Relaxed point defects in W2SeS3 (Cmce)

Each is one defect in a periodic cell, named by the atoms that it adds and removes. Nearby atoms may have rearranged, and its site needn't be the most stable one. Unless it was free, the lattice is the bulk crystal's, which may come from another functional.

One W vacancy (S96Se32W63, charge -4), loosely relaxed in r2SCAN+rVV10:
191
Lattice="0 11.0848 12.7099 0 11.0848 -12.7099 -12.7959 11.0848 0" pbc="T T T"
Se -9.59 20.322 -11.246
S -1.648 11.963 -11.103
S -3.238 14.748 -11.066
S -7.994 17.552 -11.084
W -1.636 10.146 -9.537
W -3.242 12.88 -9.543
W -0.077 12.886 -9.549
W -8.006 15.718 -9.532
W -4.82 15.694 -9.532
W -6.377 18.443 -9.532
W -9.592 18.462 -9.53
W -11.197 21.262 -9.534
S -0.006 14.739 -8.12
S -4.83 11.983 -7.98
S -1.655 11.968 -7.982
S -6.413 14.774 -8.004
S -4.78 17.529 -7.978
S -11.202 17.561 -7.979
S -7.985 17.55 -7.978
S -9.592 20.327 -8.007
S -11.2 23.125 -8.009
Se -0.007 9.238 -7.819
Se -3.23 14.739 -7.82
Se -6.367 20.294 -7.813
Se -3.197 7.398 -4.897
Se -6.399 12.942 -4.896
Se -9.599 18.483 -4.894
Se -3.197 18.483 -4.903
Se -12.794 24.03 -4.915
S -4.794 10.166 -4.732
S -1.601 10.167 -4.733
S -9.597 12.938 -4.7
S -3.198 12.937 -4.708
S -11.201 15.709 -4.725
S -7.995 15.709 -4.727
S -4.803 15.709 -4.733
S -1.593 15.708 -4.742
S -12.794 18.477 -4.702
S -6.4 18.477 -4.702
S -11.191 21.252 -4.733
S -8.003 21.251 -4.732
S -4.793 21.252 -4.732
S -9.597 24.023 -4.715
S -11.198 26.794 -4.745
W -0.001 3.713 -3.168
W -1.596 6.457 -3.175
W -6.398 9.257 -3.178
W -3.198 9.257 -3.176
W 0.001 9.254 -3.177
W -8 12.003 -3.173
W -4.798 12.001 -3.178
W -1.596 12.003 -3.182
W -9.598 14.798 -3.17
W -6.399 14.801 -3.173
W -3.197 14.801 -3.182
W -11.198 17.543 -3.169
W -8 17.542 -3.172
W -4.798 17.543 -3.177
W -1.597 17.542 -3.183
W -9.598 20.34 -3.174
W -6.398 20.341 -3.178
W -3.199 20.341 -3.177
W -11.195 23.088 -3.181
W -8 23.088 -3.181
W -4.798 23.087 -3.178
W -12.794 25.883 -3.185
W -9.595 25.883 -3.187
W -11.194 28.629 -3.186
S -3.196 18.477 -1.653
S -12.795 24.023 -1.655
S -6.399 24.022 -1.653
S 0.001 1.852 -1.641
S -1.602 4.624 -1.613
S -3.197 7.393 -1.648
S -7.995 10.167 -1.622
S -4.802 10.166 -1.622
S -1.594 10.168 -1.624
S -6.398 12.937 -1.647
S -11.194 15.709 -1.61
S -8.003 15.708 -1.613
S -4.793 15.709 -1.622
S -1.601 15.709 -1.628
S -9.599 18.479 -1.641
S -11.202 21.253 -1.622
S -7.993 21.253 -1.624
S -4.803 21.252 -1.623
S -1.593 21.251 -1.623
S -11.191 26.795 -1.63
S -8.004 26.793 -1.625
Se -6.398 7.399 -1.457
Se -3.197 12.943 -1.459
Se -6.4 18.483 -1.452
Se -9.598 24.029 -1.46
Se -12.793 29.568 -1.461
Se -9.597 12.945 -1.441
Se -12.793 18.483 -1.44
Se -0.073 3.625 1.436
Se -3.169 9.209 1.464
Se -6.366 14.74 1.464
Se -9.605 20.35 1.456
Se -3.231 20.294 1.459
Se -12.791 25.873 1.457
Se -6.413 25.856 1.457
S -4.771 6.448 1.625
S -1.551 6.43 1.65
S -11.193 12.038 1.65
S -7.941 11.967 1.625
S -4.766 11.983 1.625
S -1.58 12.016 1.621
S -3.183 14.774 1.649
S -8.056 17.508 1.65
S -4.817 17.53 1.624
S -1.612 17.55 1.624
S -12.793 20.361 1.65
S -11.202 23.117 1.619
S -8.01 23.103 1.618
S -4.844 23.067 1.615
S -9.602 25.879 1.647
S -11.191 28.646 1.625
S -6.366 9.216 1.655
S -9.58 14.732 1.745
S -11.208 17.603 1.671
S -6.431 20.301 1.651
S -0.005 20.326 1.652
W -1.626 4.562 3.166
W -3.17 7.352 3.18
W -7.961 10.146 3.182
W -4.765 10.152 3.181
W -1.586 10.195 3.183
W -9.52 12.887 3.187
W -6.355 12.88 3.187
W -3.177 12.914 3.178
W -7.971 15.647 3.186
W -4.777 15.695 3.178
W -1.591 15.718 3.178
W -6.427 18.437 3.177
W -3.22 18.443 3.177
W -12.757 18.512 3.182
W -9.636 18.51 3.186
W -0.005 18.462 3.175
W -4.832 21.237 3.175
W -11.197 21.295 3.18
W -8.012 21.279 3.174
W -12.79 24.023 3.18
W -9.604 24.023 3.176
W -6.42 23.999 3.177
W -11.197 26.813 3.178
S -1.545 6.42 4.709
S -3.168 9.216 4.706
S -7.951 11.965 4.746
S -4.755 11.983 4.74
S -1.588 12.019 4.739
S -6.361 14.748 4.709
S -8.042 17.511 4.709
S -4.825 17.533 4.73
S -11.188 17.63 4.725
S -1.603 17.552 4.729
S -3.231 20.301 4.701
S -9.6 20.365 4.71
S -11.192 23.119 4.738
S -8.016 23.102 4.735
S -12.791 25.88 4.709
Se -9.534 14.714 4.902
Se -3.184 14.771 4.898
Se -6.428 20.295 4.892
Se -12.791 20.355 4.906
Se -9.602 25.873 4.898
Se -6.4 12.943 7.805
Se 0.001 12.944 7.814
Se -9.598 18.484 7.797
S -1.603 10.168 7.979
S -3.197 12.938 8.008
S -7.994 15.709 7.968
S -4.801 15.709 7.979
S -1.592 15.709 7.98
S -12.793 18.479 7.996
S -6.399 18.478 8.004
S -11.19 21.253 7.977
S -8.002 21.253 7.979
W -1.596 12.003 9.536
W -6.401 14.801 9.531
W -3.195 14.801 9.535
W -7.999 17.542 9.531
W -4.798 17.544 9.533
W -12.794 20.34 9.529
W -9.597 20.339 9.533
W -11.197 23.088 9.535
S -4.795 15.709 11.087
S -9.598 18.478 11.057
S -11.201 21.252 11.088
Se -3.196 12.943 11.26

One S vacancy (S95Se32W64, charge -2), loosely relaxed in r2SCAN+rVV10:
191
Lattice="0 11.0848 12.7099 0 11.0848 -12.7099 -12.7959 11.0848 0" pbc="T T T"
Se -9.59 20.387 -11.272
S -3.185 14.761 -11.062
S -7.999 17.557 -11.107
S -1.515 12.024 -11.048
W -7.995 15.714 -9.556
W -6.388 18.451 -9.551
W -1.584 10.197 -9.517
W -3.195 12.907 -9.527
W -4.794 15.706 -9.549
W -9.591 18.471 -9.55
W -11.076 21.351 -9.497
W -12.786 24.009 -9.41
S -4.8 11.995 -7.988
S -6.398 14.772 -8.029
S -0.017 14.795 -7.961
S -7.99 17.546 -8
S -4.794 17.538 -7.996
S -11.199 17.557 -8.005
S -9.59 20.308 -7.987
S -1.629 12.001 -7.941
S -11.22 23.086 -7.885
Se -3.204 14.767 -7.822
Se -12.758 20.334 -7.825
Se -6.376 20.298 -7.818
Se -3.195 7.399 -4.902
Se -6.396 12.942 -4.9
Se -9.595 18.483 -4.899
Se -3.197 18.483 -4.898
Se -12.794 24.027 -4.896
S -4.791 10.167 -4.735
S -1.599 10.167 -4.734
S -9.595 12.937 -4.709
S -3.197 12.937 -4.706
S -11.2 15.71 -4.734
S -7.993 15.708 -4.732
S -4.802 15.709 -4.733
S -1.594 15.71 -4.732
S -12.793 18.479 -4.707
S -6.397 18.478 -4.705
S -11.189 21.251 -4.733
S -7.999 21.251 -4.734
S -4.792 21.252 -4.733
S -9.595 24.021 -4.706
S -11.198 26.794 -4.732
W -1.597 6.457 -3.18
W -6.397 9.257 -3.183
W -3.195 9.257 -3.179
W -7.998 11.999 -3.18
W -4.798 12.001 -3.18
W -1.598 12.001 -3.178
W -12.794 14.798 -3.178
W -9.598 14.797 -3.179
W -6.397 14.799 -3.177
W -3.199 14.8 -3.179
W -11.195 17.542 -3.177
W -7.997 17.542 -3.178
W -4.797 17.543 -3.177
W -1.597 17.544 -3.177
W -12.793 20.34 -3.18
W -9.593 20.341 -3.177
W -6.396 20.341 -3.179
W -3.197 20.341 -3.176
W -11.194 23.085 -3.178
W -7.996 23.084 -3.179
W -4.796 23.086 -3.179
W -12.794 25.884 -3.175
W -9.595 25.885 -3.18
W -11.195 28.629 -3.178
S -3.196 7.393 -1.654
S -12.793 12.934 -1.654
S -6.399 12.934 -1.653
S -9.595 18.478 -1.65
S -12.793 24.02 -1.651
S -6.396 24.021 -1.653
S -1.602 4.623 -1.624
S -7.991 10.167 -1.626
S -4.801 10.166 -1.626
S -1.592 10.166 -1.624
S -11.193 15.707 -1.621
S -8.003 15.707 -1.623
S -4.794 15.709 -1.622
S -1.603 15.71 -1.623
S -3.197 18.478 -1.65
S -11.198 21.251 -1.623
S -7.99 21.251 -1.622
S -4.801 21.252 -1.623
S -1.592 21.253 -1.624
S -11.19 26.795 -1.623
S -8 26.796 -1.624
Se -6.396 7.399 -1.461
Se -9.601 12.936 -1.456
Se -3.198 12.941 -1.459
Se -12.794 18.482 -1.458
Se -6.398 18.483 -1.457
Se -9.595 24.027 -1.458
Se -12.794 29.572 -1.457
Se -3.191 9.219 1.442
Se -6.423 14.751 1.442
Se -0.001 14.778 1.44
Se -9.599 20.3 1.443
Se -6.392 25.851 1.442
Se -12.759 14.674 1.479
Se -3.172 20.327 1.457
S -1.587 6.436 1.609
S -4.784 6.453 1.606
S -6.392 9.228 1.64
S -8.05 11.958 1.613
S -4.814 11.992 1.604
S -1.595 12.001 1.604
S -3.204 14.777 1.629
S -11.195 17.507 1.62
S -8.022 17.518 1.601
S -4.801 17.542 1.603
S -1.598 17.569 1.601
S -12.791 20.306 1.635
S -6.397 20.309 1.634
S -11.2 23.085 1.604
S -7.99 23.082 1.604
S -4.786 23.079 1.61
S -9.594 25.865 1.63
S -11.188 28.653 1.604
S -9.647 14.657 1.692
S -12.718 31.495 1.691
W -1.589 4.612 3.177
W -3.187 7.361 3.159
W -7.983 10.15 3.192
W -4.79 10.161 3.161
W -1.594 10.165 3.158
W -9.657 12.754 3.208
W -6.412 12.896 3.162
W -3.203 12.911 3.153
W 0.001 12.915 3.157
W -11.228 15.682 3.194
W -8.013 15.688 3.163
W -4.806 15.704 3.154
W -1.601 15.724 3.153
W -12.789 18.444 3.164
W -9.604 18.442 3.163
W -6.412 18.441 3.155
W -3.201 18.457 3.16
W -11.196 21.25 3.159
W -7.999 21.246 3.157
W -4.795 21.245 3.164
W -9.596 23.997 3.154
W -6.394 23.99 3.159
W -11.192 26.805 3.154
W -12.787 29.556 3.162
S -1.593 6.454 4.719
S -3.189 9.226 4.684
S -8.005 11.996 4.74
S -4.798 11.998 4.711
S -1.605 12.004 4.708
S -6.413 14.762 4.676
S -0.002 14.785 4.676
S -11.198 17.534 4.727
S -8.005 17.522 4.716
S -4.812 17.537 4.707
S -1.591 17.558 4.712
S -9.597 20.311 4.685
S -3.193 20.314 4.692
S -11.192 23.089 4.71
S -8.003 23.083 4.71
Se -9.603 14.714 4.883
Se -3.204 14.772 4.869
Se -12.793 20.308 4.878
Se -6.402 20.299 4.875
Se -9.597 25.86 4.871
Se -6.396 12.941 7.809
Se 0.001 12.943 7.807
Se -9.595 18.483 7.807
S -1.603 10.166 7.976
S -3.197 12.936 8.004
S -7.992 15.709 7.974
S -4.802 15.708 7.975
S -1.593 15.709 7.975
S -12.794 18.478 8.004
S -6.396 18.477 8.002
S -11.189 21.25 7.972
S -7.999 21.252 7.972
W -1.597 12.001 9.53
W -6.398 14.799 9.532
W -3.197 14.799 9.529
W -7.997 17.544 9.53
W -4.795 17.543 9.529
W -12.793 20.342 9.528
W -9.594 20.342 9.53
W -11.195 23.085 9.525
S -4.792 15.71 11.085
S -9.595 18.481 11.058
S -11.198 21.254 11.083
Se -3.195 12.941 11.252
